Relaxed structures: Fm-3m Rb2Te(111) on Pm-3m KMnF3(111)

2 cells of Rb2Te(111) on 2 of KMnF3(111), with [10-1] along [1-10]; the film is strained by −2.1% and −2.1% in the plane and +1.9% along its normal. The learned potential PET-MAD placed the film on the substrate, for up to three pairs of terminations. DFT then relaxed up to 6 Å on each side of the interface, with the rest of the substrate held and the rest of the film rigid, and the same atoms of each slab alone.

The interface (48 F, 16 K, 16 Mn, 16 Rb and 8 Te atoms), relaxed in r2SCAN+rVV10:
104
Lattice="-2.9365 5.0862 0 -8.8096 -5.0862 0 0 0 50.4" pbc="T T F"
K -5.962 -0.056 7.246
K -3.025 5.032 7.245
F -7.216 -2.503 7.337
F -8.711 0.088 7.333
F -2.844 0.085 7.336
F -4.267 2.592 7.335
Mn -8.914 1.633 8.425
Mn -3.039 1.633 8.426
K -8.734 -1.653 9.387
F -5.687 -1.654 9.419
F -7.211 0.99 9.417
F -1.337 0.99 9.416
K -5.796 3.432 9.388
F -2.751 3.433 9.424
F -10.232 0.869 9.68
F -4.361 0.873 9.678
Mn -8.804 -5.083 10.653
Mn -5.868 0.003 10.652
F -7.37 -0.866 11.678
F -1.498 -0.864 11.679
F -8.848 -3.416 11.821
F -10.318 -0.868 11.822
F -4.445 -0.869 11.819
K -8.772 1.716 11.845
F -5.911 1.67 11.821
K -2.899 1.717 11.844
Mn -8.81 -1.695 12.869
Mn -2.936 -1.695 12.869
F -7.341 -2.543 14.068
F -4.405 -2.543 14.068
F -8.81 0 14.068
K -5.873 0 14.068
F -2.937 0 14.068
K 0 0 14.068
F -4.405 2.543 14.068
F -1.468 2.543 14.068
Mn -5.873 -3.391 15.267
Mn -2.937 1.695 15.267
F -7.341 -4.239 16.465
K -8.81 -1.695 16.465
F -5.873 -1.695 16.465
K -2.936 -1.695 16.465
F -7.341 0.848 16.465
F -4.405 0.848 16.465
F -1.468 0.848 16.465
F -2.937 3.391 16.465
Mn -5.873 0 17.664
Mn 0 0 17.664
F -8.81 -3.391 18.863
K -5.873 -3.391 18.863
F -10.278 -0.848 18.863
F -7.341 -0.848 18.863
F -4.405 -0.848 18.863
F -1.468 -0.848 18.863
F -5.873 1.695 18.863
K -2.937 1.695 18.863
Mn -8.82 -1.702 20.059
Mn -2.948 -1.701 20.059
F -4.471 -2.574 21.181
F -1.53 2.502 21.18
K -8.801 -5.081 21.264
F -7.365 -2.566 21.283
F -8.834 -0.014 21.29
K -5.864 0.006 21.266
F -2.966 -0.008 21.284
F -4.431 2.529 21.29
Mn -5.894 -3.404 22.503
Mn -2.958 1.685 22.503
K -8.86 -1.733 23.439
K -2.998 -1.719 23.439
F -5.712 -1.638 23.609
F -7.197 0.983 23.602
F -1.338 0.963 23.61
F -2.75 3.451 23.601
F -7.354 -4.238 23.754
F -4.411 0.837 23.753
Mn -6 -0.067 24.933
Mn -3.061 5.011 24.934
F -7.724 -1.024 25.522
F -4.751 3.997 25.521
Rb -8.619 1.803 26.002
Rb -2.75 1.811 26
Te -8.344 -4.779 27.516
Te -5.378 0.257 27.516
Rb -8.334 -1.387 28.391
Rb -5.373 3.654 28.389
Rb -8.375 -4.836 31.047
Rb -5.439 0.25 31.047
Te -8.374 -1.444 32.332
Te -2.501 -1.444 32.332
Rb -5.436 -3.138 33.62
Rb -2.5 1.948 33.62
Rb -8.375 -1.445 36.042
Rb -2.502 -1.445 36.042
Te -5.438 -3.139 37.327
Te -2.502 1.947 37.327
Rb -8.373 -4.834 38.616
Rb -5.437 0.252 38.616
Rb -5.445 -3.144 41.014
Rb -2.509 1.943 41.014
Te -8.376 -4.836 42.342
Te -5.439 0.25 42.342
Rb -8.374 -1.444 43.608
Rb -2.501 -1.444 43.608

The strained slab of Fm-3m Rb2Te(111) alone (16 Rb and 8 Te atoms), relaxed in r2SCAN+rVV10:
24
Lattice="-2.9365 5.0862 0 -8.8096 -5.0862 0 0 0 30.72" pbc="T T F"
Rb -8.424 1.916 6.581
Rb -2.551 1.916 6.581
Te -11.361 0.22 7.853
Te -5.488 0.22 7.853
Rb -8.421 -1.474 9.179
Rb -5.484 3.612 9.179
Rb -11.358 0.221 11.578
Rb -5.485 0.221 11.578
Te -8.42 -1.473 12.863
Te -5.484 3.613 12.863
Rb -8.419 1.918 14.152
Rb -2.546 1.918 14.152
Rb -8.421 -1.475 16.573
Rb -5.485 3.612 16.573
Te -8.42 1.917 17.858
Te -2.547 1.917 17.858
Rb -11.355 0.223 19.147
Rb -5.482 0.223 19.147
Rb -8.428 1.913 21.546
Rb -2.555 1.913 21.546
Te -11.358 0.221 22.873
Te -5.485 0.221 22.873
Rb -8.42 -1.473 24.14
Rb -5.484 3.613 24.14

The interface (48 F, 16 K, 16 Mn, 16 Rb and 8 Te atoms), relaxed in r2SCAN+rVV10:
104
Lattice="-2.9365 5.0862 0 -8.8096 -5.0862 0 0 0 51.2" pbc="T T F"
F -7.642 -1.028 6.587
F -4.706 4.061 6.589
Mn -8.79 -1.684 7.809
Mn -2.917 -1.684 7.809
F -4.446 -2.565 8.511
F -1.507 2.522 8.511
K -6.028 -0.085 8.62
K -0.154 -0.086 8.621
F -7.508 -2.682 8.927
F -9.007 -0.073 8.925
F -3.135 -0.071 8.924
F -4.57 2.405 8.928
Mn -5.908 -3.41 9.867
Mn -2.97 1.676 9.868
F -5.82 -1.673 10.934
F -7.292 0.884 10.933
F -1.419 0.884 10.932
F -2.883 3.412 10.935
K -8.839 -1.712 11.133
K -2.966 -1.712 11.133
F -10.224 0.875 11.154
F -4.35 0.876 11.153
Mn -5.873 0 12.106
Mn 0 0 12.106
F -8.81 -3.391 13.305
K -5.873 -3.391 13.305
F -10.278 -0.848 13.305
F -7.341 -0.848 13.305
F -4.405 -0.848 13.305
F -1.468 -0.848 13.305
F -5.873 1.695 13.305
K -2.937 1.695 13.305
Mn -8.81 -1.695 14.503
Mn -2.936 -1.695 14.503
F -7.341 -2.543 15.702
F -4.405 -2.543 15.702
F -8.81 0 15.702
K -5.873 0 15.702
F -2.937 0 15.702
K 0 0 15.702
F -4.405 2.543 15.702
F -1.468 2.543 15.702
Mn -5.873 -3.391 16.901
Mn -2.937 1.695 16.901
F -7.341 -4.239 18.1
K -8.81 -1.695 18.1
F -5.873 -1.695 18.1
K -2.936 -1.695 18.1
F -7.341 0.848 18.1
F -4.405 0.848 18.1
F -1.468 0.848 18.1
F -2.937 3.391 18.1
Mn -5.873 0 19.299
Mn 0 0 19.299
K -5.921 -3.415 20.4
F -8.741 -3.323 20.394
F -10.163 -0.77 20.415
F -4.293 -0.765 20.426
K -2.987 1.672 20.398
F -5.811 1.768 20.387
F -7.269 -0.821 20.636
F -4.333 4.265 20.636
Mn -8.829 -1.716 21.709
Mn -5.889 3.368 21.712
F -4.616 -2.624 22.544
F -1.686 2.468 22.537
K -5.919 -0.073 22.882
K -2.987 5.022 22.881
F -7.54 -2.757 23.013
F -4.605 2.31 23.007
F -9.031 -0.118 23.083
F -3.141 -0.125 23.095
Mn -8.729 1.717 24.036
Mn -2.851 1.718 24.037
F -5.853 -1.663 25.023
F -7.161 0.947 24.98
F -1.263 0.981 24.976
F -2.945 3.424 25.02
K -8.814 -1.757 25.195
K -5.892 3.304 25.192
Rb -6.088 -0.111 27.304
Rb -0.219 -0.107 27.297
Te -8.984 -1.766 28.616
Te -3.11 -1.768 28.616
Rb -6.053 -3.467 29.862
Rb -3.115 1.618 29.861
Rb -8.992 -1.78 32.277
Rb -3.119 -1.78 32.277
Te -6.055 -3.474 33.562
Te -3.119 1.612 33.562
Rb -6.053 -0.082 34.851
Rb -0.18 -0.082 34.851
Rb -6.056 -3.475 37.273
Rb -3.119 1.611 37.273
Te -6.055 -0.084 38.558
Te -0.182 -0.083 38.558
Rb -8.99 -1.778 39.847
Rb -3.117 -1.778 39.847
Rb -6.062 -0.088 42.245
Rb -0.189 -0.088 42.245
Te -8.993 -1.78 43.572
Te -3.12 -1.78 43.572
Rb -6.055 -3.474 44.839
Rb -3.118 1.612 44.839
